Relaxed structures from a DFT study of gaseous In(OMe)2; name: dimethoxoindium

They can include metastable forms and fragments. An ion may have rearranged or come apart. Learned potentials proposed many of the starting structures.

The neutral form of In(OMe)2 (2 C, 6 H, 1 In and 2 O atoms, doublet), relaxed in ωB97X-D3(BJ):
11
pbc="F F F"
In 0.197 -0.284 0.478
C 1.367 -1.959 -1.765
O 0.585 -0.845 -1.403
H 1.394 -2.017 -2.859
H 2.403 -1.88 -1.41
H 0.952 -2.904 -1.392
C -1.388 1.99 1.715
O -0.948 1.356 0.536
H -2.013 1.335 2.336
H -0.556 2.352 2.333
H -1.993 2.857 1.431

The cation of In(OMe)2 (2 C, 6 H, 1 In and 2 O atoms, charge +1, singlet), relaxed in ωB97X-D3(BJ):
11
pbc="F F F"
In -0.531 -0.021 -0.095
C -0.085 -2.405 1.639
O -0.896 -1.259 1.276
H 0.902 -2.096 1.985
H 0 -3.105 0.807
H -0.623 -2.881 2.459
C 0.296 2.413 -1.602
O -0.504 1.207 -1.522
H 0.021 2.871 -2.551
H 0.059 3.098 -0.787
H 1.361 2.178 -1.608

The anion of In(OMe)2 (2 C, 6 H, 1 In and 2 O atoms, charge -1, singlet), relaxed in ωB97X-D3(BJ):
11
pbc="F F F"
In 1.586 -0.844 -0.549
C 0.372 -0.397 2.229
O 0.162 -0.153 0.887
H 0.413 0.538 2.823
H 1.318 -0.937 2.443
H -0.436 -1.01 2.676
C -0.708 0.574 -2.091
O 0.5 -0.108 -2.193
H -1.051 0.692 -1.052
H -0.641 1.59 -2.529
H -1.516 0.055 -2.644
